Relaxed structures: P-31c Ti6O(10-10) on P63/mmc MoTe2(0001)

2 cells of Ti6O(10-10) on 9 of MoTe2(0001), with [1-21-3] along [11-20]; the film is strained by +4.3% and −2.4% in the plane and −1.4% along its normal. The learned potential PET-MAD placed the film on the substrate, for up to three pairs of terminations. DFT then relaxed up to 6 Å on each side of the interface, with the rest of the substrate held and the rest of the film rigid, and the same atoms of each slab alone.

The interface (36 Mo, 12 O, 72 Te and 72 Ti atoms), relaxed in r2SCAN+rVV10:
192
Lattice="10.6375 0 0 -5.3187 9.2123 0 0 0 51.84" pbc="T T F"
Te 1.768 1.024 6.735
Te 5.314 1.024 6.735
Te 8.86 1.024 6.735
Te -0.005 4.094 6.735
Te 3.541 4.094 6.735
Te 7.087 4.094 6.735
Te -1.778 7.165 6.735
Te 1.768 7.165 6.735
Te 5.314 7.165 6.735
Mo -0.007 2.048 8.525
Mo 3.539 2.048 8.525
Mo 7.085 2.048 8.525
Mo -1.78 5.119 8.525
Mo 1.766 5.119 8.525
Mo 5.312 5.119 8.525
Mo -3.553 8.19 8.525
Mo -0.007 8.19 8.525
Mo 3.539 8.19 8.525
Te 1.767 1.024 10.319
Te 5.313 1.024 10.319
Te 8.859 1.024 10.319
Te -0.006 4.094 10.319
Te 3.54 4.094 10.319
Te 7.086 4.094 10.319
Te -1.779 7.165 10.319
Te 1.767 7.165 10.319
Te 5.313 7.165 10.319
Te 0 2.047 13.797
Te 3.546 2.047 13.797
Te 7.092 2.047 13.797
Te -1.773 5.118 13.797
Te 1.773 5.118 13.797
Te 5.319 5.118 13.797
Te -3.546 8.189 13.797
Te 0 8.189 13.797
Te 3.546 8.189 13.797
Mo 1.773 1.024 15.592
Mo 5.319 1.024 15.592
Mo 8.865 1.024 15.592
Mo 0 4.094 15.592
Mo 3.546 4.094 15.592
Mo 7.092 4.094 15.592
Mo -1.773 7.165 15.592
Mo 1.773 7.165 15.592
Mo 5.319 7.165 15.592
Te 0 2.047 17.387
Te 3.546 2.047 17.387
Te 7.092 2.047 17.387
Te -1.773 5.118 17.387
Te 1.773 5.118 17.387
Te 5.319 5.118 17.387
Te -3.546 8.189 17.387
Te 0 8.189 17.387
Te 3.546 8.189 17.387
Te 1.773 1.024 20.916
Te 5.319 1.024 20.916
Te 8.865 1.024 20.916
Te 0 4.094 20.916
Te 3.546 4.094 20.916
Te 7.092 4.094 20.916
Te -1.773 7.165 20.916
Te 1.773 7.165 20.916
Te 5.319 7.165 20.916
Mo 0 2.047 22.712
Mo 3.546 2.047 22.712
Mo 7.092 2.047 22.712
Mo -1.773 5.118 22.712
Mo 1.773 5.118 22.712
Mo 5.319 5.118 22.712
Mo -3.546 8.189 22.712
Mo 0 8.189 22.712
Mo 3.546 8.189 22.712
Te 1.773 1.024 24.507
Te 5.319 1.024 24.507
Te 8.865 1.024 24.507
Te 0 4.094 24.507
Te 3.546 4.094 24.507
Te 7.092 4.094 24.507
Te -1.773 7.165 24.507
Te 1.773 7.165 24.507
Te 5.319 7.165 24.507
Te 0.026 2.08 27.883
Te 3.603 2.078 27.895
Te 3.555 8.129 27.893
Te -1.764 5.122 28.042
Te 5.41 5.152 28.011
Te -0.049 8.067 27.977
Te 7.073 2.01 28.113
Te 1.852 5.192 28.173
Te -3.513 8.098 28.228
Mo 9.084 0.857 29.713
Mo 1.809 1.213 29.719
Mo 5.068 0.817 29.752
Mo -0.092 4.002 29.805
Mo 3.824 3.999 29.808
Mo 5.068 7.085 29.844
Mo 1.808 7.518 29.831
Mo 7.128 4.249 29.879
Mo -1.573 7 29.957
Te 7.069 1.869 31.195
Te 1.93 5.221 31.271
Te -3.594 8.243 31.393
Te 0.046 1.975 31.525
Te 3.542 2.043 31.607
Te 5.516 5.195 31.871
Te -1.599 4.793 32.012
Te 3.4 8.386 31.965
Te -0.082 7.965 32.167
Ti 7.189 3.351 33.473
Ti 3.673 4.229 33.504
Ti -2.44 7.013 33.537
Ti 5.319 7.396 33.552
Ti 6.623 0.677 33.728
Ti 0.834 5.274 33.716
Ti 3.55 0.6 33.826
Ti -0.584 2.631 34.064
O 2.367 4.876 34.971
Ti -1.509 4.971 35.047
Ti 2.691 6.938 34.997
Ti 1.173 0.199 35.144
O 5.125 0.421 35.091
Ti 8.969 0.382 35.087
Ti 6.199 5.204 35.063
Ti -0.173 7.517 35.065
Ti 5.122 2.553 35.217
Ti 2.197 2.755 35.179
Ti 7.651 2.874 36.229
Ti -2.766 7.095 36.426
Ti 3.8 4.838 36.484
Ti 0.928 4.981 36.507
O 7.7 4.988 36.503
Ti 6.559 0.314 36.578
O 10.378 0.292 36.587
Ti 3.657 0.391 36.58
Ti -0.147 2.36 36.633
Ti 4.935 7.425 36.569
Ti 6.245 5.035 37.936
Ti 2.508 7.13 37.894
Ti -0.383 7.309 37.947
Ti 1.242 0.175 38.008
Ti 8.921 0.423 38.029
Ti 5.248 2.51 37.987
Ti 2.302 2.713 37.961
Ti -1.499 4.817 37.977
Ti 6.533 0.102 39.416
Ti 3.609 0.516 39.42
Ti -0.115 2.511 39.411
O 3.744 2.612 39.425
Ti 7.61 2.707 39.403
Ti 3.874 4.709 39.416
Ti 0.95 5.122 39.42
Ti -2.775 7.117 39.411
O 1.085 7.218 39.425
Ti 4.95 7.313 39.403
Ti 1.213 0.114 40.852
Ti 8.923 0.512 40.856
Ti 5.197 2.55 40.874
O 9.061 2.617 40.864
Ti 2.302 2.675 40.883
Ti -1.446 4.72 40.852
Ti 6.264 5.118 40.856
Ti 2.538 7.157 40.874
O 6.402 7.223 40.864
Ti -0.357 7.281 40.883
Ti 6.492 0.235 42.274
Ti 3.647 0.39 42.273
Ti -0.119 2.459 42.314
Ti 7.611 2.769 42.327
Ti 3.833 4.841 42.274
Ti 0.988 4.996 42.273
Ti -2.779 7.065 42.314
Ti 4.952 7.375 42.327
Ti 5.193 2.435 43.717
Ti 2.283 2.806 43.727
Ti 2.534 7.041 43.717
Ti -0.377 7.412 43.727
Ti 1.26 0.174 43.784
O 5.07 0.317 43.793
Ti 8.891 0.451 43.77
Ti -1.4 4.78 43.784
O 2.411 4.923 43.793
Ti 6.232 5.057 43.77
Ti 6.567 0.035 45.111
Ti 3.58 0.603 45.119
Ti -0.123 2.265 45.101
Ti 7.589 2.981 45.112
Ti 3.908 4.641 45.111
Ti 0.921 5.209 45.119
Ti -2.782 6.871 45.101
Ti 4.93 7.587 45.112
O 10.39 0.318 45.177
O 7.731 4.924 45.177

The strained slab of P-31c Ti6O(10-10) alone (12 O and 72 Ti atoms), relaxed in r2SCAN+rVV10:
84
Lattice="10.6375 0 0 -5.3187 9.2123 0 0 0 25.6" pbc="T T F"
Ti 3.554 0.609 7.048
Ti 4.02 4.579 7.048
Ti 0.894 5.215 7.048
Ti 1.36 9.185 7.048
Ti -0.049 2.293 7.107
Ti 7.622 2.896 7.106
Ti -2.708 6.899 7.107
Ti 4.961 7.502 7.106
O 5.117 0.29 8.317
O 2.457 4.896 8.317
Ti 1.229 0.191 8.455
Ti 9.003 0.391 8.456
Ti 5.219 2.416 8.459
Ti 2.356 2.77 8.462
Ti -1.431 4.798 8.455
Ti 6.344 4.997 8.456
Ti 2.56 7.022 8.459
Ti -0.304 7.377 8.461
Ti 6.552 0.239 9.874
Ti 3.682 0.344 9.874
O 10.435 0.291 9.942
Ti -0.091 2.362 9.888
Ti 7.663 2.827 9.886
Ti 3.893 4.845 9.875
Ti 1.023 4.949 9.874
O 7.776 4.898 9.942
Ti -2.75 6.968 9.888
Ti 5.004 7.433 9.886
Ti 5.235 2.495 11.296
Ti 2.335 2.696 11.3
Ti 2.576 7.101 11.296
Ti -0.325 7.302 11.3
Ti 1.275 0.182 11.362
Ti 8.961 0.397 11.368
Ti -1.384 4.788 11.362
Ti 6.301 5.003 11.368
Ti 6.575 0.086 12.777
Ti 3.651 0.499 12.782
Ti -0.073 2.495 12.772
O 3.786 2.595 12.786
Ti 7.652 2.69 12.765
Ti 3.916 4.692 12.777
Ti 0.992 5.106 12.782
Ti -2.733 7.101 12.772
O 1.127 7.202 12.786
Ti 4.992 7.296 12.765
Ti 1.255 0.098 14.213
Ti 8.965 0.495 14.217
Ti 5.239 2.534 14.235
O 9.103 2.6 14.225
Ti 2.344 2.659 14.245
Ti -1.404 4.704 14.213
Ti 6.306 5.101 14.217
Ti 2.58 7.14 14.235
O 6.444 7.206 14.225
Ti -0.316 7.265 14.245
Ti 6.535 0.218 15.635
Ti 3.689 0.374 15.634
Ti 3.875 4.824 15.635
Ti 1.03 4.98 15.634
Ti -0.077 2.442 15.675
Ti 7.653 2.752 15.688
Ti -2.737 7.048 15.675
Ti 4.994 7.359 15.688
Ti 1.302 0.158 17.145
Ti 8.933 0.434 17.131
Ti 5.235 2.419 17.078
Ti 2.325 2.79 17.088
Ti -1.358 4.764 17.145
Ti 6.274 5.04 17.131
Ti 2.576 7.025 17.078
Ti -0.335 7.396 17.088
O 5.112 0.301 17.154
O 2.453 4.907 17.154
Ti 6.609 0.018 18.473
O 10.432 0.301 18.539
Ti 3.622 0.587 18.48
Ti -0.081 2.248 18.463
Ti 7.631 2.964 18.474
Ti 3.95 4.624 18.473
O 7.773 4.907 18.539
Ti 0.963 5.193 18.48
Ti -2.74 6.855 18.463
Ti 4.972 7.57 18.474

The interface (36 Mo, 12 O, 72 Te and 72 Ti atoms), relaxed in r2SCAN+rVV10:
192
Lattice="10.6375 0 0 -5.3187 9.2123 0 0 0 53.76" pbc="T T F"
Te 1.768 1.024 7.355
Te 5.314 1.024 7.355
Te 8.86 1.024 7.355
Te -0.005 4.094 7.355
Te 3.541 4.094 7.355
Te 7.087 4.094 7.355
Te -1.778 7.165 7.355
Te 1.768 7.165 7.355
Te 5.314 7.165 7.355
Mo -0.007 2.048 9.145
Mo 3.539 2.048 9.145
Mo 7.085 2.048 9.145
Mo -1.78 5.119 9.145
Mo 1.766 5.119 9.145
Mo 5.312 5.119 9.145
Mo -3.553 8.19 9.145
Mo -0.007 8.19 9.145
Mo 3.539 8.19 9.145
Te 1.767 1.024 10.938
Te 5.313 1.024 10.938
Te 8.859 1.024 10.938
Te -0.006 4.094 10.938
Te 3.54 4.094 10.938
Te 7.086 4.094 10.938
Te -1.779 7.165 10.938
Te 1.767 7.165 10.938
Te 5.313 7.165 10.938
Te 0 2.047 14.416
Te 3.546 2.047 14.416
Te 7.092 2.047 14.416
Te -1.773 5.118 14.416
Te 1.773 5.118 14.416
Te 5.319 5.118 14.416
Te -3.546 8.189 14.416
Te 0 8.189 14.416
Te 3.546 8.189 14.416
Mo 1.773 1.024 16.212
Mo 5.319 1.024 16.212
Mo 8.865 1.024 16.212
Mo 0 4.094 16.212
Mo 3.546 4.094 16.212
Mo 7.092 4.094 16.212
Mo -1.773 7.165 16.212
Mo 1.773 7.165 16.212
Mo 5.319 7.165 16.212
Te 0 2.047 18.007
Te 3.546 2.047 18.007
Te 7.092 2.047 18.007
Te -1.773 5.118 18.007
Te 1.773 5.118 18.007
Te 5.319 5.118 18.007
Te -3.546 8.189 18.007
Te 0 8.189 18.007
Te 3.546 8.189 18.007
Te 1.773 1.024 21.536
Te 5.319 1.024 21.536
Te 8.865 1.024 21.536
Te 0 4.094 21.536
Te 3.546 4.094 21.536
Te 7.092 4.094 21.536
Te -1.773 7.165 21.536
Te 1.773 7.165 21.536
Te 5.319 7.165 21.536
Mo 0 2.047 23.331
Mo 3.546 2.047 23.331
Mo 7.092 2.047 23.331
Mo -1.773 5.118 23.331
Mo 1.773 5.118 23.331
Mo 5.319 5.118 23.331
Mo -3.546 8.189 23.331
Mo 0 8.189 23.331
Mo 3.546 8.189 23.331
Te 1.773 1.024 25.127
Te 5.319 1.024 25.127
Te 8.865 1.024 25.127
Te 0 4.094 25.127
Te 3.546 4.094 25.127
Te 7.092 4.094 25.127
Te -1.773 7.165 25.127
Te 1.773 7.165 25.127
Te 5.319 7.165 25.127
Te 5.309 5.161 28.419
Te -1.756 5.137 28.512
Te 0.019 1.993 28.581
Te 3.577 2.017 28.571
Te 3.47 8.159 28.589
Te 0.051 8.269 28.564
Te -3.643 8.164 28.7
Te 7.195 2.055 28.758
Te 1.695 5.116 28.752
Mo 3.776 4.082 30.31
Mo 7.025 4.34 30.333
Mo -1.631 7.144 30.307
Mo 5.298 1.011 30.44
Mo 1.776 1.134 30.42
Mo -0.261 3.928 30.407
Mo 5.032 6.973 30.407
Mo 9.084 0.845 30.461
Mo 1.726 7.34 30.483
Te 1.766 4.969 31.897
Te -3.632 8.049 31.875
Te 7.301 2.181 32.008
Te 3.576 2.188 32.166
Te -1.906 5.29 32.177
Te 5.322 5.019 32.372
Te -0.168 8.296 32.398
Te 0.081 1.849 32.539
Te 3.462 8.162 32.475
Ti -0.151 4.209 33.785
Ti 2.539 0.355 33.944
Ti 5.501 1.694 34.014
Ti 1.324 6.524 33.969
Ti 5.922 7.001 34.739
Ti 8.519 2.25 34.794
Ti 2.318 3.968 34.94
O -1.67 4.191 35.109
Ti 5.309 4.181 35.117
Ti -1.746 6.204 35.104
Ti -0.419 8.675 35.142
O -4.332 8.902 35.123
Ti 2.592 8.603 35.172
Ti 0.714 1.695 35.316
Ti 3.631 1.904 36.303
O 3.72 4.065 36.392
Ti 3.72 6.223 36.393
Ti 6.479 1.538 36.531
Ti -0.189 4.051 36.51
Ti 0.866 6.599 36.505
Ti -2.89 8.633 36.523
Ti 7.558 4.144 36.571
O 1.043 8.681 36.571
Ti 4.904 8.735 36.625
Ti 8.978 1.797 37.783
Ti 6.282 6.387 37.752
Ti 2.243 4.167 37.88
Ti -1.487 6.271 37.94
Ti 1.226 1.645 37.99
Ti 5.094 3.947 37.96
Ti 2.479 8.541 38.017
Ti -0.46 8.793 37.993
Ti 6.481 1.633 39.363
O -0.297 1.733 39.377
Ti 3.569 1.828 39.355
Ti -0.167 3.83 39.368
Ti 7.546 4.243 39.372
Ti 3.822 6.239 39.363
O -2.956 6.339 39.377
Ti 0.909 6.434 39.355
Ti -2.826 8.436 39.368
Ti 4.887 8.85 39.372
Ti 1.165 1.637 40.835
O 5.021 1.735 40.823
Ti 8.888 1.826 40.842
Ti 5.153 3.833 40.824
Ti 2.225 4.243 40.825
Ti -1.494 6.243 40.835
O 2.362 6.341 40.823
Ti 6.229 6.433 40.842
Ti 2.494 8.439 40.824
Ti -0.435 8.85 40.825
Ti -0.166 3.935 42.245
Ti 7.595 4.116 42.239
Ti -2.825 8.541 42.245
Ti 4.935 8.723 42.239
Ti 6.447 1.631 42.295
Ti 3.569 1.87 42.294
Ti 3.787 6.237 42.295
Ti 0.909 6.476 42.294
Ti 1.142 1.523 43.701
Ti 8.877 1.931 43.677
O -1.586 4.022 43.713
Ti 5.16 3.981 43.696
Ti 2.247 4.13 43.738
Ti -1.517 6.129 43.701
Ti 6.218 6.537 43.677
O -4.245 8.629 43.713
Ti 2.501 8.587 43.696
Ti -0.413 8.736 43.738
Ti 3.525 2.019 45.045
Ti 0.865 6.625 45.045
Ti 6.38 1.512 45.13
Ti -0.12 3.688 45.1
Ti 3.721 6.118 45.13
Ti -2.78 8.294 45.1
O 3.69 4.054 45.223
Ti 7.623 4.093 45.169
O 1.03 8.66 45.223
Ti 4.963 8.7 45.169
Ti 8.794 1.758 46.394
Ti 6.134 6.364 46.394
Ti 5.212 3.879 46.463
Ti 2.553 8.485 46.463

The strained slab of P-31c Ti6O(10-10) alone (12 O and 72 Ti atoms), relaxed in r2SCAN+rVV10:
84
Lattice="10.6375 0 0 -5.3187 9.2123 0 0 0 25.92" pbc="T T F"
Ti -0.053 3.836 6.587
Ti -2.712 8.443 6.587
Ti 3.431 1.776 6.683
Ti 0.772 6.382 6.682
Ti 0.991 1.477 7.848
O -1.625 4.03 7.8
Ti -1.668 6.083 7.848
O -4.285 8.637 7.8
Ti 2.296 4.043 7.882
Ti -0.363 8.65 7.882
Ti 8.713 2.039 7.961
Ti 5.248 3.776 7.998
Ti 6.055 6.645 7.961
Ti 2.588 8.383 7.998
Ti 6.4 1.557 9.345
Ti -0.133 3.947 9.305
O 3.712 4.056 9.34
Ti 3.741 6.163 9.345
Ti -2.792 8.553 9.305
O 1.053 8.662 9.34
Ti 3.527 1.961 9.364
Ti 7.585 4.125 9.363
Ti 0.867 6.567 9.364
Ti 4.926 8.731 9.363
Ti 8.873 1.881 10.745
Ti 6.214 6.488 10.745
Ti 1.142 1.626 10.773
Ti 5.152 3.945 10.801
Ti 2.241 4.151 10.821
Ti -1.517 6.233 10.773
Ti 2.493 8.551 10.801
Ti -0.418 8.757 10.821
Ti 6.471 1.657 12.225
O -0.307 1.757 12.238
Ti 3.558 1.852 12.217
Ti -0.177 3.854 12.229
Ti 7.536 4.267 12.234
Ti 3.811 6.263 12.225
O -2.966 6.363 12.238
Ti 0.899 6.458 12.217
Ti -2.837 8.46 12.229
Ti 4.877 8.874 12.234
Ti 1.155 1.661 13.696
O 5.011 1.759 13.685
Ti 8.878 1.85 13.703
Ti 5.142 3.857 13.685
Ti 2.214 4.267 13.687
Ti -1.505 6.267 13.696
O 2.351 6.365 13.685
Ti 6.218 6.457 13.703
Ti 2.483 8.463 13.685
Ti -0.445 8.873 13.687
Ti -0.177 3.959 15.106
Ti 7.584 4.14 15.1
Ti -2.836 8.565 15.106
Ti 4.925 8.746 15.1
Ti 6.436 1.655 15.157
Ti 3.558 1.894 15.156
Ti 3.777 6.261 15.157
Ti 0.899 6.5 15.156
Ti 8.867 1.955 16.538
Ti 6.207 6.561 16.538
Ti 1.131 1.547 16.563
O -1.596 4.046 16.574
Ti 5.15 4.005 16.557
Ti 2.236 4.154 16.6
Ti -1.528 6.153 16.563
Ti 2.49 8.611 16.557
O -4.256 8.653 16.574
Ti -0.423 8.76 16.6
Ti 3.514 2.043 17.907
Ti 0.855 6.649 17.907
Ti 6.37 1.536 17.992
Ti -0.131 3.712 17.962
Ti 7.612 4.117 18.031
Ti 3.711 6.142 17.992
Ti -2.79 8.318 17.962
Ti 4.953 8.724 18.031
O 3.679 4.078 18.085
O 1.02 8.684 18.085
Ti 8.783 1.782 19.256
Ti 5.202 3.903 19.325
Ti 6.124 6.388 19.256
Ti 2.542 8.509 19.325

The interface (36 Mo, 12 O, 72 Te and 72 Ti atoms), relaxed in r2SCAN+rVV10:
192
Lattice="10.6375 0 0 -5.3187 9.2123 0 0 0 51.84" pbc="T T F"
Te 1.768 1.024 6.592
Te 5.314 1.024 6.592
Te 8.86 1.024 6.592
Te -0.005 4.094 6.592
Te 3.541 4.094 6.592
Te 7.087 4.094 6.592
Te -1.778 7.165 6.592
Te 1.768 7.165 6.592
Te 5.314 7.165 6.592
Mo -0.007 2.048 8.381
Mo 3.539 2.048 8.381
Mo 7.085 2.048 8.381
Mo -1.78 5.119 8.381
Mo 1.766 5.119 8.381
Mo 5.312 5.119 8.381
Mo -3.553 8.19 8.381
Mo -0.007 8.19 8.381
Mo 3.539 8.19 8.381
Te 1.767 1.024 10.175
Te 5.313 1.024 10.175
Te 8.859 1.024 10.175
Te -0.006 4.094 10.175
Te 3.54 4.094 10.175
Te 7.086 4.094 10.175
Te -1.779 7.165 10.175
Te 1.767 7.165 10.175
Te 5.313 7.165 10.175
Te 0 2.047 13.653
Te 3.546 2.047 13.653
Te 7.092 2.047 13.653
Te -1.773 5.118 13.653
Te 1.773 5.118 13.653
Te 5.319 5.118 13.653
Te -3.546 8.189 13.653
Te 0 8.189 13.653
Te 3.546 8.189 13.653
Mo 1.773 1.024 15.448
Mo 5.319 1.024 15.448
Mo 8.865 1.024 15.448
Mo 0 4.094 15.448
Mo 3.546 4.094 15.448
Mo 7.092 4.094 15.448
Mo -1.773 7.165 15.448
Mo 1.773 7.165 15.448
Mo 5.319 7.165 15.448
Te 0 2.047 17.244
Te 3.546 2.047 17.244
Te 7.092 2.047 17.244
Te -1.773 5.118 17.244
Te 1.773 5.118 17.244
Te 5.319 5.118 17.244
Te -3.546 8.189 17.244
Te 0 8.189 17.244
Te 3.546 8.189 17.244
Te 1.773 1.024 20.773
Te 5.319 1.024 20.773
Te 8.865 1.024 20.773
Te 0 4.094 20.773
Te 3.546 4.094 20.773
Te 7.092 4.094 20.773
Te -1.773 7.165 20.773
Te 1.773 7.165 20.773
Te 5.319 7.165 20.773
Mo 0 2.047 22.568
Mo 3.546 2.047 22.568
Mo 7.092 2.047 22.568
Mo -1.773 5.118 22.568
Mo 1.773 5.118 22.568
Mo 5.319 5.118 22.568
Mo -3.546 8.189 22.568
Mo 0 8.189 22.568
Mo 3.546 8.189 22.568
Te 1.773 1.024 24.363
Te 5.319 1.024 24.363
Te 8.865 1.024 24.363
Te 0 4.094 24.363
Te 3.546 4.094 24.363
Te 7.092 4.094 24.363
Te -1.773 7.165 24.363
Te 1.773 7.165 24.363
Te 5.319 7.165 24.363
Te 0.009 2.034 27.772
Te 3.523 2.058 27.825
Te -1.78 5.175 27.81
Te 5.308 5.157 27.811
Te -0.034 8.211 27.782
Te 3.57 8.152 27.798
Te 7.075 2.097 27.924
Te 1.82 5.122 27.947
Te -3.616 8.179 28.048
Mo 5.217 0.979 29.628
Mo 8.955 0.952 29.589
Mo -0.108 4.024 29.598
Mo 7.064 4.29 29.644
Mo 1.753 7.345 29.613
Mo 1.742 1.159 29.67
Mo 3.748 4.028 29.676
Mo 5.135 7.05 29.735
Mo -1.669 7.157 29.664
Te 1.801 5.143 31.207
Te 7.1 2.084 31.26
Te -0.122 2.056 31.431
Te -1.732 5.106 31.476
Te -3.61 8.226 31.467
Te 0.012 8.232 31.503
Te 3.481 8.272 31.534
Te 3.571 2.016 31.556
Te 5.401 5.027 31.709
Ti 5.155 7.296 33.642
Ti 1.079 0.97 33.749
Ti 3.982 0.245 33.774
Ti 7.879 2.806 33.859
Ti 4.817 3.197 33.932
Ti 1.233 4.906 33.888
Ti 2.051 7.748 33.902
O 1.143 2.947 34.015
O -1.587 7.525 34.015
Ti -1.537 5.531 34.121
O 3.718 7.583 35.118
Ti 9.242 0.462 35.172
O 6.378 3.005 35.218
Ti -3.117 7.706 35.209
Ti 6.272 0.884 35.278
Ti -0.378 3.007 35.282
Ti 6.503 5.117 35.267
Ti 3.567 5.489 35.256
Ti 2.564 2.935 35.392
Ti -0.182 7.582 35.47
Ti 3.809 0.649 36.627
Ti 0.923 0.804 36.717
Ti 7.858 2.896 36.71
Ti 1.145 5.242 36.66
Ti 5.164 7.471 36.669
Ti 2.329 7.72 36.745
Ti 4.997 3.105 36.791
Ti -1.773 5.448 36.786
Ti 6.253 0.732 38.123
Ti 9.156 0.661 38.123
Ti 3.598 5.354 38.122
Ti -3.056 7.829 38.131
O 2.396 0.7 38.151
Ti 2.523 2.791 38.164
Ti -0.392 3.222 38.176
O -0.264 5.306 38.169
Ti 6.502 5.258 38.161
Ti -0.121 7.398 38.2
Ti 3.854 0.616 39.62
O 7.71 0.714 39.608
Ti 0.94 0.806 39.627
Ti 7.842 2.812 39.608
Ti 4.913 3.223 39.611
Ti 1.195 5.222 39.62
O 5.051 5.32 39.608
Ti -1.72 5.412 39.627
Ti 5.182 7.419 39.608
Ti 2.254 7.829 39.611
Ti 2.509 2.925 41.014
Ti -0.385 3.107 41.01
Ti -0.151 7.532 41.014
Ti -3.044 7.713 41.01
Ti 9.15 0.615 41.078
Ti 6.277 0.811 41.087
Ti 6.491 5.221 41.078
Ti 3.618 5.417 41.087
Ti 3.836 0.504 42.484
Ti 0.94 0.929 42.493
O 1.06 3.021 42.466
Ti 7.81 2.958 42.495
Ti 4.949 3.08 42.492
Ti 1.176 5.111 42.484
Ti -1.719 5.536 42.493
O -1.6 7.627 42.466
Ti 5.151 7.564 42.495
Ti 2.29 7.687 42.492
Ti 9.161 0.537 43.93
Ti 6.25 0.902 43.934
Ti 2.506 2.894 43.929
Ti -0.384 3.146 43.931
Ti 6.501 5.143 43.93
Ti 3.591 5.508 43.934
Ti -0.153 7.5 43.929
Ti -3.044 7.752 43.931
O 6.377 3.023 44.03
O 3.718 7.629 44.03
Ti 3.88 0.487 45.285
Ti 0.896 0.948 45.289
Ti 7.93 2.778 45.322
Ti 4.826 3.27 45.323
Ti 1.22 5.093 45.285
Ti -1.764 5.554 45.289
Ti 5.271 7.384 45.322
Ti 2.166 7.876 45.323

The strained slab of P-31c Ti6O(10-10) alone (12 O and 72 Ti atoms), relaxed in r2SCAN+rVV10:
84
Lattice="10.6375 0 0 -5.3187 9.2123 0 0 0 25.6" pbc="T T F"
Ti 3.845 0.359 7.117
Ti 0.925 1.049 7.12
Ti 7.911 2.667 7.127
O 1.055 3.007 7.063
Ti 4.837 3.349 7.128
Ti 1.186 4.965 7.117
Ti -1.734 5.655 7.119
Ti 5.252 7.274 7.127
O -1.604 7.613 7.063
Ti 2.178 7.956 7.128
Ti 2.545 2.881 8.447
O 6.373 3.009 8.406
Ti -0.435 3.136 8.446
Ti -0.113 7.486 8.446
O 3.714 7.615 8.406
Ti -3.094 7.741 8.447
Ti 9.148 0.543 8.508
Ti 6.259 0.868 8.508
Ti 6.489 5.149 8.508
Ti 3.599 5.474 8.508
Ti 3.836 0.534 9.91
Ti 0.932 0.876 9.912
Ti 7.813 2.922 9.943
Ti 4.935 3.095 9.945
Ti 1.177 5.14 9.91
Ti -1.728 5.482 9.912
Ti 5.154 7.528 9.943
Ti 2.276 7.701 9.945
O 2.385 0.705 11.371
Ti 9.162 0.653 11.363
Ti 6.245 0.759 11.361
Ti 2.529 2.799 11.369
Ti -0.421 3.218 11.372
O -0.274 5.311 11.371
Ti 6.503 5.259 11.363
Ti 3.586 5.365 11.361
Ti -0.13 7.405 11.369
Ti -3.08 7.824 11.372
Ti 3.846 0.61 12.835
O 7.702 0.707 12.823
Ti 0.931 0.799 12.842
Ti 7.833 2.806 12.824
Ti 4.905 3.216 12.826
Ti 1.186 5.216 12.835
O 5.042 5.314 12.823
Ti -1.728 5.405 12.842
Ti 5.174 7.412 12.824
Ti 2.246 7.822 12.826
Ti 2.501 2.919 14.23
Ti -0.393 3.101 14.226
Ti -0.159 7.525 14.23
Ti -3.053 7.707 14.226
Ti 9.142 0.608 14.294
Ti 6.269 0.804 14.302
Ti 6.483 5.215 14.294
Ti 3.61 5.41 14.302
Ti 3.827 0.498 15.7
Ti 0.932 0.923 15.709
O 1.051 3.014 15.681
Ti 7.802 2.951 15.711
Ti 4.941 3.074 15.707
Ti 1.168 5.104 15.7
Ti -1.727 5.529 15.709
O -1.608 7.62 15.681
Ti 5.142 7.558 15.711
Ti 2.281 7.68 15.707
Ti 9.152 0.53 17.146
Ti 6.242 0.895 17.15
Ti 2.498 2.888 17.145
Ti -0.393 3.139 17.146
Ti 6.493 5.137 17.146
Ti 3.583 5.502 17.15
Ti -0.162 7.494 17.145
Ti -3.052 7.745 17.146
O 6.369 3.017 17.246
O 3.71 7.623 17.246
Ti 3.871 0.481 18.501
Ti 0.887 0.942 18.505
Ti 7.922 2.772 18.538
Ti 4.817 3.264 18.538
Ti 1.212 5.087 18.501
Ti -1.772 5.548 18.505
Ti 5.262 7.378 18.538
Ti 2.158 7.87 18.538
